Relaxed structures from a DFT study of the aqueous equilibrium [Co(CH2N5)(H2O)5]⁺ + CH2N5⁻ ⇌ [Co(CH2N5)2(H2O)4] + H2O; ligand, in any protonation state: 5-aminotetrazolate

They can include metastable forms and fragments. Learned potentials proposed many of the starting structures.

A dissolved species (2 C, 1 Co, 12 H, 10 N and 4 O atoms, quartet), relaxed in B3LYP-D4 in a continuum of water:
29
pbc="F F F"
Co 0.662 -0.467 0.613
N -0.261 2.312 -1.369
C -0.656 2.311 -0.036
N -0.515 1.239 0.758
N -0.982 1.618 1.964
N -1.363 2.858 1.895
N -1.176 3.332 0.648
H -0.781 1.611 -1.91
H -0.363 3.23 -1.801
N -2.131 -0.214 -1.689
C -1.359 -1.355 -1.681
N -0.355 -1.591 -0.822
N 0.16 -2.782 -1.198
N -0.491 -3.224 -2.228
N -1.463 -2.357 -2.564
H -2.958 -0.291 -2.278
H -2.362 0.143 -0.764
O 2.01 -2.153 0.651
O 2.104 0.468 2.018
O 1.826 0.472 -0.966
O -0.393 -1.133 2.389
H 1.575 -2.766 0.009
H 2.062 -2.629 1.494
H 1.717 1.213 2.505
H 2.857 0.851 1.539
H 1.946 -0.104 -1.737
H 1.282 1.234 -1.29
H 0.148 -1.533 3.088
H -0.739 -0.295 2.762

A dissolved species (2 C, 1 Co, 10 H, 10 N and 3 O atoms, quartet), relaxed in B3LYP-D4 in a continuum of water:
26
pbc="F F F"
Co -0.292 -0.602 0.389
N -2.416 1.777 -1.014
C -1.969 0.744 -1.836
N -1.24 -0.294 -1.388
N -1.004 -1.062 -2.469
N -1.537 -0.499 -3.509
N -2.158 0.64 -3.151
H -3.138 1.462 -0.361
H -2.787 2.557 -1.559
N 2.022 1.6 1.795
C 2.51 0.552 1.019
N 1.732 -0.424 0.516
N 2.565 -1.23 -0.172
N 3.766 -0.745 -0.109
N 3.775 0.376 0.637
H 1.678 1.281 2.704
H 2.731 2.319 1.945
O 0.198 -2.618 -0.524
O -0.692 1.324 1.132
O -1.313 -1.711 1.771
H 1.173 -2.532 -0.596
H -0.129 -2.469 -1.437
H -1.183 1.815 0.429
H 0.172 1.778 1.276
H -1.362 -1.383 2.684
H -1.102 -2.658 1.827

A dissolved species (2 C, 1 Co, 12 H, 10 N and 4 O atoms, quartet), relaxed in B3LYP-D4 in a continuum of water:
29
pbc="F F F"
Co 0.491 -0.124 0.44
N -0.242 2.59 -1.626
C -0.702 2.66 -0.321
N -0.547 1.656 0.557
N -1.089 2.092 1.711
N -1.525 3.303 1.535
N -1.301 3.7 0.264
H -0.549 1.727 -2.1
H -0.467 3.42 -2.171
N -0.681 -3.259 -0.487
C -0.915 -2.225 -1.387
N -0.575 -0.949 -1.143
N -0.908 -0.271 -2.257
N -1.399 -1.102 -3.126
N -1.423 -2.348 -2.614
H -1.132 -3.105 0.418
H -0.96 -4.166 -0.86
O 1.617 -1.981 0.492
O 1.934 0.524 1.926
O 1.89 0.797 -1.013
O -0.795 -0.851 2.033
H 1.011 -2.697 0.177
H 1.893 -2.249 1.383
H 1.902 1.476 2.113
H 1.848 0.093 2.791
H 1.43 1.592 -1.372
H 2.679 1.141 -0.567
H -0.378 -1.396 2.718
H -1.109 -0.047 2.487

A dissolved species (2 C, 1 Co, 12 H, 10 N and 4 O atoms, quartet), relaxed in B3LYP-D4 in a continuum of water:
29
pbc="F F F"
Co 0.584 -0.403 -0.694
N -2.603 0.097 0.755
C -2.144 1.06 -0.137
N -0.889 1.061 -0.616
N -0.82 2.121 -1.445
N -1.979 2.707 -1.475
N -2.843 2.069 -0.659
H -2.069 0.126 1.633
H -3.599 0.197 0.951
N -0.233 0.949 2.595
C 0.773 0.014 2.47
N 1.202 -0.495 1.304
N 2.145 -1.402 1.641
N 2.261 -1.442 2.931
N 1.416 -0.56 3.495
H -0.221 1.673 1.878
H -0.293 1.35 3.528
O -0.926 -1.942 -0.205
O 0.058 -0.838 -2.764
O 1.9 1.169 -1.382
O 2.123 -1.898 -0.994
H -1.245 -2.38 -1.01
H -1.704 -1.432 0.135
H -0.774 -0.434 -3.058
H 0.721 -0.557 -3.414
H 2.524 0.945 -2.09
H 1.293 1.839 -1.757
H 2.475 -1.989 -0.075
H 2.868 -1.607 -1.542

A dissolved species with 12 outer waters (2 C, 1 Co, 36 H, 10 N and 16 O atoms, quartet), relaxed in B3LYP-D4 in a continuum of water:
65
pbc="F F F"
Co 0.267 -0.412 0.32
N -1.078 1.328 -2.429
C -1.123 1.981 -1.203
N -0.766 1.399 -0.045
N -0.948 2.34 0.892
N -1.361 3.433 0.321
N -1.489 3.25 -0.998
H -1.737 0.54 -2.442
H -1.288 1.96 -3.201
N -3.072 -0.704 -1.173
C -2.253 -1.807 -1.137
N -1.025 -1.826 -0.593
N -0.561 -3.072 -0.795
N -1.447 -3.754 -1.447
N -2.53 -2.997 -1.685
H -4.011 -0.911 -1.508
H -3.095 -0.177 -0.296
O 1.617 -2.117 0.516
O 1.882 0.654 1.362
O 1.233 0.003 -1.611
O -0.648 -0.854 2.195
H 1.06 -2.894 0.3
H 1.98 -2.219 1.42
H 1.559 1.334 2.007
H 2.435 1.139 0.705
H 1.622 -0.807 -2.034
H 0.541 0.383 -2.205
H -0.226 -0.515 3.024
H -1.564 -0.489 2.178
O 1.53 4.943 2.364
H 1.792 4.747 1.433
H 0.616 5.299 2.275
O 2.569 -2.217 -2.277
H 2.498 -2.461 -1.337
H 2.189 -2.977 -2.783
O 0.67 -0.011 4.448
H 1.478 -0.484 4.159
H 0.793 0.911 4.133
O 0.734 2.415 3.089
H -0.021 2.382 2.449
H 1.112 3.32 2.948
O -3.09 0.344 1.777
H -2.781 1.265 1.816
H -3.833 0.299 2.399
O 2.701 -1.368 2.989
H 2.625 -0.575 2.405
H 3.642 -1.454 3.201
O -0.375 -5.888 -2.821
H -0.844 -5.203 -2.271
H -0.057 -6.549 -2.188
O -1.116 5.733 1.868
H -1.715 5.658 2.626
H -1.307 4.935 1.306
O 3.023 1.854 -0.795
H 3.927 1.701 -1.108
H 2.446 1.206 -1.272
O 2.062 4.384 -0.304
H 2.432 3.495 -0.518
H 2.659 5.014 -0.735
O 1.641 -4.301 -3.819
H 1.285 -3.954 -4.651
H 0.929 -4.892 -3.466
O -4.809 -3.907 -2.985
H -5.385 -4.264 -2.293
H -3.999 -3.59 -2.501
